Relaxed structures: R-3m PtCoO2(0001) on Pm-3m LaMg(100)

16 cells of PtCoO2(0001) on 7 of LaMg(100), with [1-210] along [011]; the film is strained by +0.6% and −0.4% in the plane and +0.2% along its normal. The learned potential PET-MAD placed the film on the substrate, for up to three pairs of terminations. DFT then relaxed up to 6 Å on each side of the interface, with the rest of the substrate held and the rest of the film rigid, and the same atoms of each slab alone.

The interface (32 Co, 21 La, 21 Mg, 64 O and 32 Pt atoms), relaxed in r2SCAN+rVV10:
170
Lattice="3.9634 3.9634 0 -15.8538 11.8903 0 0 0 35.84" pbc="T T F"
Mg -1.979 1.974 6.72
Mg -5.943 5.938 6.72
Mg -1.979 5.938 6.72
Mg -9.906 9.901 6.72
Mg -5.943 9.901 6.72
Mg -13.87 13.865 6.72
Mg -9.906 13.865 6.72
La -3.963 3.959 8.694
La 0 3.959 8.694
La -7.927 7.923 8.694
La -3.963 7.923 8.694
La -11.89 11.886 8.694
La -7.927 11.886 8.694
La -11.89 15.85 8.694
Mg -1.979 1.979 10.678
Mg -5.943 5.942 10.678
Mg -1.979 5.942 10.678
Mg -9.906 9.906 10.678
Mg -5.943 9.906 10.678
Mg -13.87 13.869 10.678
Mg -9.906 13.869 10.678
La -4.004 7.943 12.539
La -7.902 12.002 12.582
La -11.853 15.824 12.557
La -0.03 3.989 12.709
La -3.78 3.785 12.772
La -8.132 8.036 12.824
La -11.756 11.646 12.947
Mg -5.929 5.877 14.401
Mg -2.162 6.127 14.499
Mg -5.886 9.81 14.65
Mg 1.88 1.998 14.855
Pt -10.455 8.522 14.897
Mg -1.237 1.479 15.238
Mg -8.967 10.835 15.384
La -10.835 14.138 15.825
Mg -11.631 10.499 16.497
La -0.159 4.289 16.905
Pt -6.794 10.626 16.922
La -4.014 3.979 16.952
La -7.906 7.753 17.009
La -3.992 7.845 16.983
Pt 0.784 1.464 17.124
Pt 2.802 3.518 17.053
Pt -9.498 10.626 17.88
Pt -13.714 10.802 18.12
Pt -6.974 5.555 19.004
Pt 0.505 6.032 19.044
Pt -2.013 6.926 18.973
Pt -1.707 4.164 19.093
Pt -4.239 5.382 19.128
Pt -5.463 7.76 19.149
Pt -0.825 1.363 19.215
Pt 1.264 3.167 19.231
Pt -5.583 10.498 19.213
Pt -7.917 9.132 19.317
La -7.811 12.683 19.485
La -12.271 13.158 19.533
O -0.769 1.521 21.278
O 1.23 3.493 21.296
O -1.481 4.249 21.333
O -4.193 4.994 21.337
O -6.914 5.729 21.322
O 0.501 6.224 21.325
O -2.202 6.975 21.313
O -4.931 7.734 21.34
O -7.654 8.492 21.324
O -10.383 9.215 21.325
O -13.073 9.928 21.292
O -5.625 10.463 21.334
O -8.381 11.228 21.319
O -11.123 11.94 21.268
O -13.83 12.665 21.276
O -11.863 14.646 21.284
Co -0.341 3.1 22.267
Co -3.049 3.84 22.281
Co -5.762 4.578 22.275
Co 1.643 5.081 22.267
Co -1.065 5.822 22.278
Co -3.776 6.567 22.277
Co -6.491 7.307 22.277
Co -9.208 8.065 22.297
Co -4.5 9.29 22.292
Co -7.227 10.049 22.291
Co -9.961 10.794 22.28
Co -12.69 11.518 22.283
Co -15.428 12.263 22.251
Co -7.977 12.771 22.347
Co -10.701 13.506 22.286
Co -13.449 14.244 22.284
O 0.832 1.935 23.234
O -1.894 2.676 23.248
O 2.824 3.926 23.235
O -14.267 11.119 23.24
O -12.285 13.098 23.244
O 0.091 4.655 23.251
O -2.633 5.412 23.253
O -5.354 6.158 23.253
O -8.065 6.912 23.254
O -0.651 7.39 23.254
O -3.365 8.134 23.256
O -6.092 8.89 23.252
O -8.81 9.649 23.25
O -11.529 10.391 23.259
O -6.815 11.611 23.266
O -9.565 12.357 23.258
Pt 0.845 1.946 25.253
Pt -1.88 2.689 25.253
Pt 2.826 3.928 25.253
Pt 0.101 4.671 25.253
Pt -2.623 5.414 25.253
Pt -5.348 6.157 25.253
Pt -8.073 6.901 25.253
Pt -0.642 7.396 25.253
Pt -3.367 8.139 25.253
Pt -6.091 8.882 25.253
Pt -8.816 9.626 25.253
Pt -11.541 10.369 25.253
Pt -14.266 11.112 25.253
Pt -6.835 11.607 25.253
Pt -9.559 12.35 25.253
Pt -12.284 13.093 25.253
O 0.846 1.946 27.224
O -1.879 2.689 27.224
O 2.828 3.928 27.224
O 0.103 4.671 27.224
O -2.622 5.414 27.224
O -5.347 6.157 27.224
O -8.072 6.9 27.224
O -0.64 7.396 27.224
O -3.365 8.139 27.224
O -6.09 8.882 27.224
O -8.815 9.625 27.224
O -11.54 10.368 27.224
O -14.265 11.111 27.224
O -6.833 11.607 27.224
O -9.558 12.35 27.224
O -12.283 13.093 27.224
Co -0.727 1.537 28.221
Co 1.255 3.519 28.221
Co -1.47 4.262 28.221
Co -4.195 5.005 28.221
Co -6.92 5.748 28.221
Co 0.512 6.244 28.221
Co -2.213 6.987 28.221
Co -4.938 7.73 28.221
Co -7.663 8.473 28.221
Co -10.388 9.216 28.221
Co -13.112 9.96 28.221
Co -5.681 10.455 28.221
Co -8.406 11.198 28.221
Co -11.131 11.941 28.221
Co -13.856 12.685 28.221
Co -11.874 14.666 28.221
O -0.316 3.108 29.09
O -3.041 3.851 29.09
O -5.766 4.594 29.09
O 1.666 5.09 29.09
O -1.059 5.833 29.09
O -3.784 6.576 29.09
O -6.509 7.319 29.09
O -9.234 8.062 29.09
O -4.527 9.301 29.09
O -7.252 10.044 29.09
O -9.977 10.787 29.09
O -12.702 11.53 29.09
O -15.427 12.274 29.09
O -7.995 12.769 29.09
O -10.72 13.512 29.09
O -13.445 14.255 29.09

The strained slab of R-3m PtCoO2(0001) alone (32 Co, 64 O and 32 Pt atoms), relaxed in r2SCAN+rVV10:
128
Lattice="3.9634 3.9634 0 -15.8538 11.8903 0 0 0 23.04" pbc="T T F"
Pt -0.538 1.422 6.614
Pt 1.444 3.403 6.614
Pt -1.281 4.146 6.614
Pt -4.006 4.89 6.614
Pt -6.731 5.633 6.614
Pt 0.7 6.128 6.614
Pt -2.024 6.871 6.614
Pt -4.749 7.614 6.614
Pt -7.474 8.358 6.614
Pt -10.199 9.101 6.614
Pt -12.924 9.844 6.614
Pt -5.492 10.339 6.614
Pt -8.217 11.082 6.614
Pt -10.942 11.826 6.614
Pt -13.667 12.569 6.614
Pt -11.685 14.55 6.614
O -0.533 1.418 8.666
O 1.449 3.399 8.665
O -1.277 4.143 8.665
O -4.001 4.886 8.666
O -6.726 5.629 8.665
O 0.705 6.125 8.666
O -2.019 6.868 8.666
O -4.744 7.611 8.666
O -7.469 8.354 8.666
O -10.194 9.097 8.666
O -12.919 9.84 8.666
O -5.488 10.335 8.666
O -8.212 11.079 8.665
O -10.937 11.822 8.666
O -13.662 12.565 8.665
O -11.681 14.547 8.665
Co -0.123 2.99 9.628
Co -2.848 3.733 9.629
Co -5.573 4.476 9.629
Co 1.858 4.971 9.628
Co -0.867 5.715 9.628
Co -3.592 6.458 9.628
Co -6.316 7.201 9.629
Co -9.041 7.944 9.628
Co -4.335 9.183 9.629
Co -7.06 9.926 9.629
Co -9.784 10.669 9.629
Co -12.509 11.412 9.628
Co -15.234 12.155 9.628
Co -7.803 12.651 9.629
Co -10.528 13.394 9.628
Co -13.252 14.137 9.629
O 1.029 1.837 10.601
O -1.696 2.58 10.601
O -4.421 3.323 10.601
O 3.011 3.819 10.601
O 0.286 4.562 10.601
O -2.439 5.305 10.601
O -5.164 6.048 10.601
O -7.889 6.792 10.601
O -3.182 8.03 10.601
O -5.907 8.773 10.601
O -8.632 9.516 10.601
O -11.357 10.259 10.601
O -14.082 11.002 10.601
O -6.65 11.498 10.601
O -9.375 12.241 10.601
O -12.1 12.984 10.601
Pt 1.03 1.837 12.606
Pt -1.695 2.58 12.606
Pt -4.42 3.323 12.606
Pt 3.012 3.818 12.606
Pt 0.287 4.562 12.606
Pt -2.438 5.305 12.606
Pt -5.163 6.048 12.606
Pt -7.888 6.791 12.606
Pt -3.181 8.03 12.606
Pt -5.906 8.773 12.606
Pt -8.631 9.516 12.606
Pt -11.356 10.259 12.606
Pt -14.081 11.002 12.606
Pt -6.649 11.498 12.606
Pt -9.374 12.241 12.606
Pt -12.099 12.984 12.606
O 1.031 1.836 14.577
O -1.694 2.58 14.577
O -4.418 3.323 14.577
O 3.013 3.818 14.577
O 0.288 4.561 14.577
O -2.437 5.304 14.577
O -5.162 6.048 14.577
O -7.886 6.791 14.577
O -3.18 8.029 14.577
O -5.905 8.772 14.577
O -8.63 9.516 14.577
O -11.354 10.259 14.577
O -14.079 11.002 14.577
O -6.648 11.497 14.577
O -9.373 12.241 14.577
O -12.098 12.984 14.577
Co -0.541 1.428 15.573
Co 1.44 3.409 15.573
Co -1.285 4.153 15.573
Co -4.01 4.896 15.573
Co -6.734 5.639 15.573
Co 0.697 6.134 15.573
Co -2.028 6.878 15.573
Co -4.753 7.621 15.573
Co -7.478 8.364 15.573
Co -10.202 9.107 15.573
Co -12.927 9.85 15.573
Co -5.496 10.345 15.573
Co -8.221 11.089 15.573
Co -10.946 11.832 15.573
Co -13.67 12.575 15.573
Co -11.689 14.557 15.573
O -0.131 2.998 16.443
O -2.856 3.742 16.443
O -5.58 4.485 16.443
O 1.851 4.98 16.443
O -0.874 5.723 16.443
O -3.599 6.466 16.443
O -6.324 7.21 16.443
O -9.048 7.953 16.443
O -4.342 9.191 16.443
O -7.067 9.934 16.443
O -9.792 10.678 16.443
O -12.516 11.421 16.443
O -15.241 12.164 16.443
O -7.81 12.659 16.443
O -10.535 13.402 16.443
O -13.26 14.146 16.443

The interface (32 Co, 21 La, 21 Mg, 64 O and 32 Pt atoms), relaxed in r2SCAN+rVV10:
170
Lattice="3.9634 3.9634 0 -15.8538 11.8903 0 0 0 35.84" pbc="T T F"
Mg -1.979 1.974 7.014
Mg -5.943 5.938 7.014
Mg -1.979 5.938 7.014
Mg -9.906 9.901 7.014
Mg -5.943 9.901 7.014
Mg -13.87 13.865 7.014
Mg -9.906 13.865 7.014
La -3.963 3.959 8.989
La 0 3.959 8.989
La -7.927 7.923 8.989
La -3.963 7.923 8.989
La -11.89 11.886 8.989
La -7.927 11.886 8.989
La -11.89 15.85 8.989
Mg -1.979 1.979 10.973
Mg -5.943 5.942 10.973
Mg -1.979 5.942 10.973
Mg -9.906 9.906 10.973
Mg -5.943 9.906 10.973
Mg -13.87 13.869 10.973
Mg -9.906 13.869 10.973
La -7.925 7.909 12.795
La -7.953 11.875 12.836
La -3.974 7.937 12.877
La -11.913 11.888 12.928
La -3.934 3.95 12.96
La 0.081 4.054 12.969
La -11.925 15.816 12.972
Mg -6.03 6.031 14.749
Mg -9.861 9.777 14.712
Mg -6.002 9.928 14.708
Mg -9.821 13.743 14.816
Mg 1.883 1.886 14.928
Mg -1.737 2.165 14.92
Mg -2.078 6.059 14.851
La -7.955 7.9 16.966
La -4.242 8.194 17.01
La -11.553 11.47 16.988
La -7.888 11.713 17.016
La -4.288 4.289 17.056
La 0.177 4.545 17.096
La -11.791 15.357 17.191
O -5.678 4.972 18.845
O -0.931 6.227 18.816
O -6.396 7.75 18.811
O -11.873 9.277 18.824
O -4.419 9.739 18.82
O -7.175 10.46 18.848
O -9.891 11.249 18.796
O -10.683 13.957 18.835
O 0.506 0.844 18.932
O 2.466 2.813 18.865
O -2.933 4.242 18.89
O 1.71 5.468 18.869
O -3.689 6.948 18.852
O -9.156 8.478 18.867
O -12.66 11.97 18.897
O -0.262 3.477 18.958
Co 0.917 2.373 19.924
Co -1.826 3.082 19.905
Co -4.53 3.835 19.909
Co 2.878 4.362 19.91
Co 0.167 5.086 19.932
Co -2.534 5.822 19.869
Co -5.271 6.57 19.862
Co -7.99 7.332 19.891
Co -10.72 8.088 19.88
Co -3.279 8.557 19.881
Co -6.011 9.32 19.855
Co -8.748 10.069 19.862
Co -11.467 10.816 19.897
Co -14.203 11.549 19.911
Co -9.497 12.809 19.851
Co -12.227 13.539 19.891
O -4.121 5.425 20.837
O -6.835 6.167 20.833
O -2.141 7.393 20.839
O -4.865 8.156 20.82
O -7.588 8.915 20.828
O -10.311 9.66 20.834
O -13.04 10.393 20.841
O -5.606 10.886 20.834
O -8.344 11.65 20.817
O -11.056 12.388 20.836
O -0.667 1.954 20.87
O -3.388 2.689 20.863
O 1.323 3.94 20.873
O -1.415 4.674 20.856
O -13.779 13.115 20.864
O -11.811 15.098 20.856
Pt -4.124 5.431 22.842
Pt -6.841 6.17 22.839
Pt -2.141 7.406 22.843
Pt -4.867 8.156 22.834
Pt -7.587 8.908 22.837
Pt -10.312 9.649 22.84
Pt -13.037 10.39 22.844
Pt -5.606 10.885 22.839
Pt -8.337 11.634 22.833
Pt -11.055 12.376 22.842
Pt -0.66 1.96 22.857
Pt -3.383 2.697 22.855
Pt 1.327 3.941 22.859
Pt -1.409 4.683 22.851
Pt -13.782 13.111 22.855
Pt -11.803 15.093 22.852
O -0.654 1.963 24.834
O -3.378 2.707 24.834
O 1.328 3.945 24.834
O -1.397 4.688 24.834
O -4.122 5.431 24.834
O -6.846 6.174 24.834
O -2.14 7.413 24.834
O -4.865 8.156 24.834
O -7.59 8.899 24.834
O -10.315 9.643 24.834
O -13.039 10.386 24.834
O -5.608 10.881 24.834
O -8.333 11.624 24.834
O -11.058 12.367 24.834
O -13.782 13.111 24.834
O -11.801 15.092 24.834
Co 0.498 0.811 25.795
Co 2.48 2.792 25.795
Co -0.245 3.536 25.795
Co -2.97 4.279 25.795
Co -5.695 5.022 25.795
Co 1.737 5.517 25.795
Co -0.988 6.261 25.795
Co -3.713 7.004 25.795
Co -6.438 7.747 25.795
Co -9.163 8.49 25.795
Co -11.888 9.233 25.795
Co -4.456 9.729 25.795
Co -7.181 10.472 25.795
Co -9.906 11.215 25.795
Co -12.631 11.958 25.795
Co -10.649 13.94 25.795
O 0.908 2.383 26.731
O -1.816 3.126 26.731
O -4.541 3.869 26.731
O 2.89 4.365 26.731
O 0.165 5.108 26.731
O -2.56 5.851 26.731
O -5.284 6.594 26.731
O -8.009 7.337 26.731
O -10.734 8.08 26.731
O -3.303 8.576 26.731
O -6.028 9.319 26.731
O -8.752 10.062 26.731
O -11.477 10.805 26.731
O -14.202 11.548 26.731
O -9.496 12.787 26.731
O -12.22 13.53 26.731
Pt 0.912 2.404 28.836
Pt -1.813 3.147 28.836
Pt -4.538 3.89 28.836
Pt 2.894 4.385 28.836
Pt 0.169 5.128 28.836
Pt -2.556 5.872 28.836
Pt -5.281 6.615 28.836
Pt -8.006 7.358 28.836
Pt -10.731 8.101 28.836
Pt -3.299 8.597 28.836
Pt -6.024 9.34 28.836
Pt -8.749 10.083 28.836
Pt -11.474 10.826 28.836
Pt -14.199 11.569 28.836
Pt -9.492 12.808 28.836
Pt -12.217 13.551 28.836

The strained slab of R-3m PtCoO2(0001) alone (32 Co, 64 O and 32 Pt atoms), relaxed in r2SCAN+rVV10:
128
Lattice="3.9634 3.9634 0 -15.8538 11.8903 0 0 0 23.04" pbc="T T F"
O 0.506 0.811 6.571
O 2.488 2.792 6.571
O -0.237 3.535 6.571
O -2.962 4.279 6.571
O -5.686 5.022 6.571
O 1.745 5.517 6.571
O -0.98 6.26 6.571
O -3.705 7.003 6.571
O -6.429 7.747 6.571
O -9.154 8.49 6.571
O -11.88 9.233 6.571
O -4.448 9.728 6.571
O -7.173 10.472 6.571
O -9.898 11.215 6.571
O -12.623 11.958 6.571
O -10.641 13.94 6.571
Co 0.917 2.382 7.455
Co -1.808 3.125 7.455
Co -4.533 3.868 7.455
Co 2.899 4.363 7.455
Co 0.174 5.106 7.455
Co -2.551 5.849 7.455
Co -5.276 6.593 7.455
Co -8 7.336 7.455
Co -10.725 8.079 7.455
Co -3.294 8.574 7.455
Co -6.019 9.318 7.455
Co -8.744 10.061 7.455
Co -11.469 10.804 7.455
Co -14.193 11.547 7.455
Co -9.487 12.786 7.455
Co -12.212 13.529 7.455
O -0.656 1.973 8.457
O -3.381 2.716 8.457
O 1.326 3.954 8.457
O -1.399 4.697 8.457
O -4.124 5.441 8.457
O -6.849 6.184 8.457
O -2.142 7.422 8.457
O -4.867 8.165 8.457
O -7.592 8.909 8.457
O -10.317 9.652 8.458
O -13.042 10.395 8.457
O -5.61 10.891 8.457
O -8.335 11.634 8.457
O -11.06 12.377 8.458
O -13.785 13.12 8.457
O -11.803 15.101 8.457
Pt -0.656 1.971 10.437
Pt -3.381 2.714 10.437
Pt 1.326 3.953 10.437
Pt -1.399 4.696 10.437
Pt -4.124 5.439 10.437
Pt -6.849 6.182 10.437
Pt -2.142 7.421 10.437
Pt -4.867 8.164 10.437
Pt -7.592 8.907 10.437
Pt -10.317 9.65 10.437
Pt -13.042 10.393 10.437
Pt -5.61 10.889 10.437
Pt -8.335 11.632 10.437
Pt -11.06 12.375 10.437
Pt -13.785 13.118 10.437
Pt -11.803 15.1 10.437
O -0.657 1.97 12.442
O -3.382 2.713 12.442
O 1.325 3.951 12.442
O -1.4 4.694 12.442
O -4.125 5.438 12.442
O -6.85 6.181 12.442
O -2.143 7.419 12.442
O -4.868 8.162 12.442
O -7.593 8.906 12.442
O -10.318 9.649 12.442
O -13.043 10.392 12.442
O -5.611 10.887 12.442
O -8.336 11.63 12.442
O -11.061 12.374 12.442
O -13.786 13.117 12.442
O -11.804 15.098 12.442
Co 0.495 0.817 13.403
Co 2.476 2.799 13.403
Co -0.248 3.542 13.403
Co -2.973 4.285 13.403
Co -5.698 5.028 13.403
Co 1.733 5.524 13.403
Co -0.992 6.267 13.403
Co -3.716 7.01 13.403
Co -6.441 7.753 13.403
Co -9.166 8.496 13.403
Co -11.891 9.239 13.403
Co -4.46 9.735 13.403
Co -7.184 10.478 13.403
Co -9.909 11.221 13.403
Co -12.634 11.964 13.403
Co -10.652 13.946 13.403
O 0.905 2.389 14.339
O -1.82 3.132 14.339
O -4.545 3.875 14.339
O 2.887 4.371 14.339
O 0.162 5.114 14.339
O -2.563 5.857 14.339
O -5.288 6.6 14.339
O -8.013 7.343 14.339
O -10.738 8.087 14.339
O -3.306 8.582 14.339
O -6.031 9.325 14.339
O -8.756 10.068 14.339
O -11.481 10.811 14.339
O -14.206 11.555 14.339
O -9.499 12.793 14.339
O -12.224 13.536 14.339
Pt 0.908 2.41 16.444
Pt -1.816 3.153 16.444
Pt -4.541 3.896 16.444
Pt 2.89 4.392 16.444
Pt 0.165 5.135 16.444
Pt -2.56 5.878 16.444
Pt -5.284 6.621 16.444
Pt -8.009 7.364 16.444
Pt -10.734 8.107 16.444
Pt -3.303 8.603 16.444
Pt -6.028 9.346 16.444
Pt -8.752 10.089 16.444
Pt -11.477 10.832 16.444
Pt -14.202 11.575 16.444
Pt -9.496 12.814 16.444
Pt -12.22 13.557 16.444

The interface (32 Co, 21 La, 21 Mg, 64 O and 32 Pt atoms), relaxed in r2SCAN+rVV10:
170
Lattice="3.9634 3.9634 0 -15.8538 11.8903 0 0 0 34.56" pbc="T T F"
La -3.967 3.962 6.899
La -0.004 3.962 6.899
La 3.96 3.962 6.899
La -7.931 7.925 6.899
La -3.967 7.925 6.899
La -11.894 11.889 6.899
La -7.931 11.889 6.899
Mg -1.983 1.981 8.743
Mg 1.98 1.981 8.743
Mg -5.947 5.944 8.743
Mg -1.983 5.944 8.743
Mg -9.91 9.908 8.743
Mg -5.947 9.908 8.743
Mg -9.91 13.871 8.743
La -3.968 3.964 10.711
La -0.005 3.964 10.711
La 3.959 3.964 10.711
La -7.932 7.928 10.711
La -3.968 7.928 10.711
La -11.895 11.891 10.711
La -7.932 11.891 10.711
Mg -1.843 2.156 12.806
Mg -6.027 5.835 12.79
Mg -2.028 5.929 12.793
Mg -10.106 9.71 12.841
Mg -5.773 10.156 12.82
Mg -14.093 13.606 12.821
Mg -9.735 14.101 12.848
La 3.415 3.671 14.919
La 0.185 4.284 14.899
La -7.487 8.185 14.87
La -4.039 3.945 14.967
La -4.098 7.748 14.953
La -8.352 11.557 15.1
La -11.464 12.265 15.141
Mg 1.421 1.602 15.855
Mg -10.189 9.321 15.857
Mg -5.513 10.287 15.921
Mg -13.605 10.556 15.851
Mg -1.729 2.334 16.027
Mg -6.127 5.754 16.116
Mg -2.052 5.904 16.16
Pt 0.144 2.832 17.722
Pt 2.242 4.595 17.731
Pt -0.136 5.705 17.65
Pt -3.933 6.239 17.686
Pt -6.218 7.605 17.667
Pt -8.937 8.01 17.743
Pt -1.647 7.96 17.736
Pt -7.102 10.058 17.742
Pt -12.912 13.959 17.721
Pt -2.445 3.933 17.761
Pt -4.083 9.297 17.75
Pt -9.667 10.721 17.783
Pt -12.28 11.346 17.786
Pt -14.946 11.956 17.751
Pt -7.703 12.683 17.76
Pt -10.333 13.255 17.798
O 0.084 2.939 19.936
O -2.644 3.696 19.92
O -5.395 4.394 19.912
O 2.071 4.91 19.942
O -0.64 5.663 19.913
O -3.435 6.402 19.903
O -6.141 7.18 19.918
O -4.147 9.143 19.93
O -6.885 9.9 19.949
O -8.86 7.915 19.95
O -9.599 10.629 19.981
O -12.312 11.364 20
O -15.029 12.097 19.96
O -7.619 12.612 19.986
O -10.336 13.346 19.992
O -13.047 14.08 19.958
Co 1.228 1.789 20.898
Co -1.492 2.532 20.884
Co -4.225 3.272 20.88
Co 3.208 3.77 20.907
Co 0.486 4.517 20.891
Co -2.244 5.261 20.868
Co -4.985 5.999 20.87
Co -7.696 6.75 20.889
Co -3.001 7.972 20.879
Co -5.721 8.729 20.888
Co -8.441 9.474 20.911
Co -11.165 10.212 20.931
Co -13.888 10.957 20.926
Co -6.459 11.455 20.91
Co -9.181 12.195 20.93
Co -11.906 12.936 20.928
O -0.349 1.386 21.87
O 1.633 3.362 21.872
O -1.095 4.113 21.86
O -3.821 4.854 21.853
O -6.55 5.583 21.858
O 0.896 6.092 21.863
O -1.838 6.827 21.855
O -4.572 7.566 21.858
O -7.285 8.317 21.87
O -10.007 9.056 21.884
O -12.737 9.803 21.891
O -5.301 10.298 21.869
O -8.025 11.04 21.884
O -10.753 11.785 21.891
O -13.483 12.533 21.883
O -11.499 14.512 21.884
Pt -0.35 1.381 23.871
Pt 1.632 3.362 23.871
Pt -1.093 4.106 23.871
Pt -3.818 4.849 23.871
Pt -6.543 5.592 23.871
Pt 0.889 6.087 23.871
Pt -1.836 6.83 23.871
Pt -4.561 7.574 23.871
Pt -7.286 8.317 23.871
Pt -10.011 9.06 23.871
Pt -12.736 9.803 23.871
Pt -5.304 10.299 23.871
Pt -8.029 11.042 23.871
Pt -10.754 11.785 23.871
Pt -13.479 12.528 23.871
Pt -11.497 14.51 23.871
O -0.348 1.38 25.842
O 1.633 3.362 25.842
O -1.091 4.105 25.842
O -3.816 4.848 25.842
O -6.541 5.592 25.842
O 0.89 6.087 25.842
O -1.835 6.83 25.842
O -4.56 7.573 25.842
O -7.284 8.316 25.842
O -10.009 9.06 25.842
O -12.734 9.803 25.842
O -5.303 10.298 25.842
O -8.028 11.041 25.842
O -10.752 11.784 25.842
O -13.477 12.528 25.842
O -11.496 14.509 25.842
Co 0.061 2.954 26.839
Co -2.664 3.697 26.839
Co -5.389 4.44 26.839
Co 2.042 4.935 26.839
Co -0.683 5.678 26.839
Co -3.407 6.421 26.839
Co -6.132 7.165 26.839
Co -8.857 7.908 26.839
Co -4.151 9.146 26.839
Co -6.875 9.89 26.839
Co -9.6 10.633 26.839
Co -12.325 11.376 26.839
Co -15.05 12.119 26.839
Co -7.619 12.614 26.839
Co -10.343 13.358 26.839
Co -13.068 14.101 26.839
O 1.215 1.799 27.708
O -1.51 2.542 27.708
O -4.235 3.286 27.708
O 3.196 3.781 27.708
O 0.471 4.524 27.708
O -2.253 5.267 27.708
O -4.978 6.011 27.708
O -7.703 6.754 27.708
O -2.997 7.992 27.708
O -5.721 8.735 27.708
O -8.446 9.479 27.708
O -11.171 10.222 27.708
O -13.896 10.965 27.708
O -6.465 11.46 27.708
O -9.19 12.203 27.708
O -11.914 12.947 27.708
